Relaxed structures from a DFT study of the etch step (*Si)2(*SiH)SiH + HCl(g) → (*Si)2SiHCl + *SiH2 (HCl breaking the Si-Si dimer bond; biaxially strained by -2%) on Si(100)-(2×1), with one H on each dimer atom

They can include metastable forms, forms that only their symmetry keeps from distorting, and reference structures, such as a clean host or a free molecule. Many lattices were held, and may come from another functional. Learned potentials proposed many of the starting structures, and made any amorphous part.

A slab (24 H and 56 Si atoms), relaxed in r2SCAN+rVV10 with the first 32 atoms held:
80
Lattice="10.6541 0 0 0 10.6541 0 0 0 22.5" pbc="T T F"
H 0.79 0.79 6.005
H 6.115 0.787 6
H 1.874 1.874 6.005
H 7.203 1.876 6
H 3.453 3.453 6.005
H 8.778 3.451 6
H 4.537 4.537 6.005
H 9.867 4.54 6
H 0.787 6.115 6
H 6.117 6.117 6.005
H 1.876 7.203 6
H 7.201 7.201 6.005
H 3.451 8.778 6
H 8.78 8.78 6.005
H 4.54 9.867 6
H 9.864 9.864 6.005
Si 0 0 6.928
Si 5.327 0 6.928
Si 2.663 2.663 6.928
Si 7.99 2.663 6.928
Si 0 5.327 6.928
Si 5.327 5.327 6.928
Si 2.663 7.99 6.928
Si 7.99 7.99 6.928
Si 3.995 1.332 8.287
Si 9.322 1.332 8.287
Si 1.332 3.995 8.287
Si 6.659 3.995 8.287
Si 3.995 6.659 8.287
Si 9.322 6.659 8.287
Si 1.332 9.322 8.287
Si 6.659 9.322 8.287
Si 7.967 0.023 9.664
Si 5.35 2.641 9.665
Si 10.631 2.687 9.665
Si 2.641 5.35 9.665
Si 8.014 5.304 9.664
Si 0.023 7.968 9.665
Si 5.304 8.014 9.665
Si 2.686 10.631 9.665
Si 1.331 1.331 10.963
Si 3.995 3.995 10.964
Si 6.659 6.658 10.963
Si 9.321 9.322 10.963
Si 6.659 1.332 11.118
Si 9.322 3.996 11.118
Si 1.332 6.659 11.117
Si 3.995 9.322 11.118
Si -0.001 -0.001 12.301
Si 2.663 2.662 12.301
Si 5.327 5.326 12.301
Si 7.99 7.99 12.301
Si 5.327 0 12.533
Si 7.99 2.663 12.533
Si 0 5.327 12.532
Si 2.663 7.99 12.534
Si 9.391 1.264 13.801
Si 3.927 1.399 13.801
Si 1.4 3.927 13.801
Si 6.591 4.063 13.801
Si 4.064 6.59 13.802
Si 9.254 6.726 13.8
Si 6.727 9.254 13.802
Si 1.263 9.391 13.801
Si 2.18 0.484 15.048
Si 0.483 2.18 15.048
Si 4.843 3.146 15.048
Si 3.147 4.843 15.048
Si 7.507 5.81 15.048
Si 5.811 7.507 15.049
Si 10.171 8.473 15.048
Si 8.475 10.17 15.048
H 2.577 0.087 16.431
H 0.086 2.577 16.43
H 5.241 2.75 16.431
H 2.751 5.24 16.43
H 7.905 5.413 16.43
H 5.414 7.904 16.431
H 10.569 8.076 16.43
H 8.078 10.568 16.43

A slab (1 Cl, 25 H and 56 Si atoms), relaxed in r2SCAN+rVV10 with the first 32 atoms held:
82
Lattice="10.6541 0 0 0 10.6541 0 0 0 25" pbc="T T F"
H 0.79 0.79 6.005
H 6.115 0.787 6
H 1.874 1.874 6.005
H 7.203 1.876 6
H 3.453 3.453 6.005
H 8.778 3.451 6
H 4.537 4.537 6.005
H 9.867 4.54 6
H 0.787 6.115 6
H 6.117 6.117 6.005
H 1.876 7.203 6
H 7.201 7.201 6.005
H 3.451 8.778 6
H 8.78 8.78 6.005
H 4.54 9.867 6
H 9.864 9.864 6.005
Si 0 0 6.928
Si 5.327 0 6.928
Si 2.663 2.663 6.928
Si 7.99 2.663 6.928
Si 0 5.327 6.928
Si 5.327 5.327 6.928
Si 2.663 7.99 6.928
Si 7.99 7.99 6.928
Si 3.995 1.332 8.287
Si 9.322 1.332 8.287
Si 1.332 3.995 8.287
Si 6.659 3.995 8.287
Si 3.995 6.659 8.287
Si 9.322 6.659 8.287
Si 1.332 9.322 8.287
Si 6.659 9.322 8.287
Si 7.967 0.024 9.664
Si 5.35 2.641 9.664
Si 10.63 2.687 9.663
Si 8.013 5.304 9.664
Si 2.641 5.35 9.664
Si 0.024 7.967 9.664
Si 5.304 8.013 9.664
Si 2.687 10.631 9.663
Si 1.331 1.331 10.959
Si 3.996 3.996 10.963
Si 6.659 6.659 10.962
Si 9.323 9.323 10.96
Si 6.659 1.333 11.118
Si 9.32 3.995 11.117
Si 1.332 6.659 11.117
Si 3.995 9.322 11.117
Si 0 0 12.3
Si 2.662 2.662 12.297
Si 5.33 5.326 12.303
Si 7.991 7.992 12.297
Si 5.327 0 12.531
Si 7.99 2.664 12.537
Si 10.65 5.329 12.531
Si 2.663 7.991 12.533
Si 9.39 1.261 13.802
Si 3.925 1.399 13.796
Si 1.391 3.922 13.794
Si 6.593 4.066 13.809
Si 4.069 6.596 13.801
Si 9.25 6.728 13.799
Si 6.727 9.253 13.797
Si 1.262 9.39 13.801
Si 2.181 0.482 15.048
Si 4.845 3.14 15.05
Si 3.147 4.837 15.028
Si 10.169 8.472 15.048
Si 8.472 10.168 15.049
Si 0.483 2.176 15.05
Si 7.51 5.813 15.058
Si 5.814 7.511 15.055
H 2.582 0.085 16.43
H 0.088 2.58 16.431
H 5.225 2.735 16.432
H 2.727 5.237 16.413
H 7.929 5.419 16.433
H 5.408 7.929 16.427
H 10.57 8.072 16.429
H 8.074 10.567 16.431
H 4.197 5.393 17.763
Cl 5.248 5.38 18.501

A slab (1 Cl, 25 H and 56 Si atoms), relaxed in r2SCAN+rVV10 with the first 32 atoms held:
82
Lattice="10.6541 0 0 0 10.6541 0 0 0 25" pbc="T T F"
H 0.79 0.79 6.005
H 6.115 0.787 6
H 1.874 1.874 6.005
H 7.203 1.876 6
H 3.453 3.453 6.005
H 8.778 3.451 6
H 4.537 4.537 6.005
H 9.867 4.54 6
H 0.787 6.115 6
H 6.117 6.117 6.005
H 1.876 7.203 6
H 7.201 7.201 6.005
H 3.451 8.778 6
H 8.78 8.78 6.005
H 4.54 9.867 6
H 9.864 9.864 6.005
Si 0 0 6.928
Si 5.327 0 6.928
Si 2.663 2.663 6.928
Si 7.99 2.663 6.928
Si 0 5.327 6.928
Si 5.327 5.327 6.928
Si 2.663 7.99 6.928
Si 7.99 7.99 6.928
Si 3.995 1.332 8.287
Si 9.322 1.332 8.287
Si 1.332 3.995 8.287
Si 6.659 3.995 8.287
Si 3.995 6.659 8.287
Si 9.322 6.659 8.287
Si 1.332 9.322 8.287
Si 6.659 9.322 8.287
Si 7.967 0.023 9.664
Si 5.35 2.641 9.665
Si 10.632 2.687 9.664
Si 2.641 5.349 9.665
Si 8.014 5.304 9.663
Si 0.023 7.967 9.664
Si 5.303 8.015 9.663
Si 2.687 10.632 9.664
Si 1.333 1.333 10.962
Si 3.994 3.995 10.964
Si 6.66 6.661 10.959
Si 9.322 9.322 10.961
Si 6.658 1.332 11.119
Si 9.323 3.996 11.117
Si 1.332 6.658 11.118
Si 3.996 9.324 11.117
Si 0 0 12.298
Si 2.664 2.661 12.306
Si 5.33 5.328 12.297
Si 7.991 7.991 12.3
Si 5.326 0.001 12.537
Si 7.992 2.663 12.532
Si 0 5.327 12.535
Si 2.661 7.994 12.531
Si 9.392 1.263 13.798
Si 3.924 1.397 13.81
Si 1.394 3.921 13.805
Si 6.593 4.066 13.797
Si 4.071 6.6 13.794
Si 9.254 6.729 13.802
Si 6.729 9.255 13.802
Si 1.263 9.395 13.8
Si 4.853 3.144 15.05
Si 3.157 4.843 15.025
Si 10.172 8.476 15.049
Si 8.476 10.173 15.05
Si 2.177 0.48 15.061
Si 0.479 2.176 15.058
Si 7.509 5.81 15.05
Si 5.815 7.508 15.052
H 2.574 0.065 16.436
H 0.059 2.579 16.43
H 5.257 2.763 16.433
H 2.761 5.263 16.411
H 7.907 5.408 16.431
H 5.41 7.905 16.432
H 10.571 8.077 16.43
H 8.077 10.573 16.43
H 2.699 3.865 17.738
Cl 2.623 2.799 18.452

A slab (1 Cl, 25 H and 56 Si atoms), relaxed in r2SCAN+rVV10 with the first 32 atoms held:
82
Lattice="10.6541 0 0 0 10.6541 0 0 0 25" pbc="T T F"
H 0.79 0.79 6.005
H 6.115 0.787 6
H 1.874 1.874 6.005
H 7.203 1.876 6
H 3.453 3.453 6.005
H 8.778 3.451 6
H 4.537 4.537 6.005
H 9.867 4.54 6
H 0.787 6.115 6
H 6.117 6.117 6.005
H 1.876 7.203 6
H 7.201 7.201 6.005
H 3.451 8.778 6
H 8.78 8.78 6.005
H 4.54 9.867 6
H 9.864 9.864 6.005
Si 0 0 6.928
Si 5.327 0 6.928
Si 2.663 2.663 6.928
Si 7.99 2.663 6.928
Si 0 5.327 6.928
Si 5.327 5.327 6.928
Si 2.663 7.99 6.928
Si 7.99 7.99 6.928
Si 3.995 1.332 8.287
Si 9.322 1.332 8.287
Si 1.332 3.995 8.287
Si 6.659 3.995 8.287
Si 3.995 6.659 8.287
Si 9.322 6.659 8.287
Si 1.332 9.322 8.287
Si 6.659 9.322 8.287
Si 7.968 0.023 9.664
Si 5.35 2.641 9.665
Si 10.63 2.687 9.663
Si 2.641 5.35 9.665
Si 8.013 5.304 9.664
Si 0.024 7.967 9.664
Si 5.303 8.013 9.664
Si 2.687 10.63 9.663
Si 1.33 1.33 10.959
Si 3.996 3.996 10.963
Si 6.658 6.659 10.962
Si 9.322 9.322 10.961
Si 6.659 1.332 11.118
Si 9.322 3.995 11.117
Si 1.333 6.659 11.118
Si 3.994 9.321 11.117
Si 2.66 2.662 12.296
Si 5.326 5.329 12.304
Si 7.99 7.991 12.299
Si 0 10.653 12.3
Si 7.992 2.662 12.534
Si 10.653 5.327 12.531
Si 2.664 7.99 12.537
Si 5.33 10.65 12.531
Si 9.391 1.261 13.802
Si 3.919 1.39 13.792
Si 1.397 3.924 13.796
Si 6.598 4.068 13.803
Si 4.067 6.593 13.809
Si 9.252 6.727 13.798
Si 6.727 9.25 13.802
Si 1.261 9.389 13.802
Si 0.482 2.18 15.05
Si 4.833 3.148 15.022
Si 3.138 4.846 15.048
Si 8.473 10.169 15.05
Si 2.177 0.482 15.051
Si 7.512 5.813 15.058
Si 5.813 7.507 15.061
Si 10.168 8.471 15.05
H 2.582 0.087 16.431
H 0.086 2.581 16.431
H 5.227 2.73 16.408
H 2.739 5.227 16.432
H 7.931 5.411 16.43
H 5.416 7.92 16.437
H 10.566 8.072 16.431
H 8.074 10.568 16.43
H 5.275 4.095 17.729
Cl 5.382 5.111 18.511

A slab (1 Cl, 25 H and 56 Si atoms), relaxed in r2SCAN+rVV10 with the first 32 atoms held:
82
Lattice="10.6541 0 0 0 10.6541 0 0 0 25" pbc="T T F"
H 0.79 0.79 6.005
H 6.115 0.787 6
H 1.874 1.874 6.005
H 7.203 1.876 6
H 3.453 3.453 6.005
H 8.778 3.451 6
H 4.537 4.537 6.005
H 9.867 4.54 6
H 0.787 6.115 6
H 6.117 6.117 6.005
H 1.876 7.203 6
H 7.201 7.201 6.005
H 3.451 8.778 6
H 8.78 8.78 6.005
H 4.54 9.867 6
H 9.864 9.864 6.005
Si 0 0 6.928
Si 5.327 0 6.928
Si 2.663 2.663 6.928
Si 7.99 2.663 6.928
Si 0 5.327 6.928
Si 5.327 5.327 6.928
Si 2.663 7.99 6.928
Si 7.99 7.99 6.928
Si 3.995 1.332 8.287
Si 9.322 1.332 8.287
Si 1.332 3.995 8.287
Si 6.659 3.995 8.287
Si 3.995 6.659 8.287
Si 9.322 6.659 8.287
Si 1.332 9.322 8.287
Si 6.659 9.322 8.287
Si 7.968 0.022 9.662
Si 5.354 2.636 9.665
Si 10.651 2.678 9.662
Si 7.993 5.314 9.664
Si 2.637 5.353 9.665
Si 0.024 7.966 9.664
Si 5.313 7.993 9.662
Si 2.676 10.652 9.664
Si 1.357 1.361 11.008
Si 3.995 3.995 10.956
Si 6.629 6.632 11.008
Si 9.322 9.321 10.961
Si 6.663 1.327 11.12
Si 9.323 3.996 11.068
Si 1.331 6.66 11.123
Si 3.994 9.321 11.068
Si 0.004 0.004 12.299
Si 7.985 7.986 12.3
Si 2.71 2.704 12.366
Si 5.286 5.28 12.365
Si 8.024 2.675 12.496
Si 10.624 5.314 12.502
Si 2.676 8.021 12.502
Si 5.315 10.619 12.496
Si 9.395 1.27 13.791
Si 3.957 1.355 13.802
Si 1.357 3.939 13.812
Si 6.633 4.031 13.802
Si 4.051 6.633 13.812
Si 9.25 6.724 13.795
Si 6.719 9.248 13.793
Si 1.265 9.394 13.794
Si 10.157 8.486 15.032
Si 8.467 10.176 15.03
Si 2.185 0.477 15.055
Si 0.481 2.171 15.067
Si 5.436 2.553 15.142
Si 2.424 5.566 15.099
Si 7.513 5.803 15.054
Si 5.82 7.506 15.068
H 1.384 6.605 15.328
H 6.407 1.584 15.725
H 4.755 3.236 16.266
H 2.574 0.07 16.436
H 0.073 2.559 16.447
H 7.919 5.412 16.436
H 5.43 7.914 16.448
H 10.529 8.117 16.428
H 8.088 10.556 16.421
Cl 2.966 5.028 17.024

A slab (1 Cl, 25 H and 56 Si atoms), relaxed in r2SCAN+rVV10 with the first 32 atoms held:
82
Lattice="10.6541 0 0 0 10.6541 0 0 0 25" pbc="T T F"
H 0.79 0.79 6.006
H 6.115 0.788 6
H 1.874 1.874 6.006
H 7.203 1.876 6
H 3.453 3.453 6.006
H 8.778 3.451 6
H 4.537 4.537 6.006
H 9.866 4.54 6
H 0.788 6.115 6
H 6.117 6.117 6.006
H 1.876 7.203 6
H 7.201 7.201 6.006
H 3.451 8.778 6
H 8.78 8.78 6.006
H 4.54 9.866 6
H 9.864 9.864 6.006
Si 0 0 6.928
Si 5.327 0 6.928
Si 2.663 2.663 6.928
Si 7.99 2.663 6.928
Si 0 5.327 6.928
Si 5.327 5.327 6.928
Si 2.663 7.99 6.928
Si 7.99 7.99 6.928
Si 3.995 1.332 8.287
Si 9.322 1.332 8.287
Si 1.332 3.995 8.287
Si 6.659 3.995 8.287
Si 3.995 6.659 8.287
Si 9.322 6.659 8.287
Si 1.332 9.322 8.287
Si 6.659 9.322 8.287
Si 7.968 0.022 9.663
Si 5.354 2.636 9.666
Si 10.651 2.678 9.663
Si 7.992 5.314 9.664
Si 2.637 5.353 9.666
Si 0.024 7.967 9.665
Si 5.313 7.993 9.663
Si 2.676 10.652 9.664
Si 1.358 1.361 11.01
Si 3.995 3.995 10.957
Si 6.629 6.632 11.009
Si 9.322 9.322 10.962
Si 6.663 1.327 11.121
Si 9.323 3.996 11.068
Si 1.331 6.66 11.123
Si 3.994 9.321 11.069
Si 0.003 0.005 12.301
Si 7.985 7.986 12.301
Si 2.71 2.704 12.368
Si 5.286 5.28 12.367
Si 8.024 2.676 12.497
Si 10.623 5.314 12.503
Si 2.675 8.022 12.503
Si 5.315 10.619 12.498
Si 9.395 1.271 13.794
Si 3.957 1.356 13.806
Si 1.357 3.94 13.813
Si 6.633 4.032 13.805
Si 4.05 6.633 13.813
Si 9.25 6.724 13.796
Si 6.718 9.248 13.796
Si 1.265 9.394 13.796
Si 10.158 8.485 15.033
Si 8.468 10.175 15.032
Si 2.185 0.477 15.057
Si 0.481 2.171 15.069
Si 5.452 2.537 15.143
Si 2.429 5.56 15.103
Si 7.513 5.803 15.056
Si 5.819 7.506 15.071
H 1.392 6.597 15.351
H 6.436 1.555 15.681
H 4.799 3.192 16.3
H 2.574 0.071 16.438
H 0.073 2.56 16.45
H 7.919 5.412 16.438
H 10.53 8.116 16.429
H 8.093 10.552 16.424
H 5.429 7.913 16.451
Cl 2.996 5.004 17.016
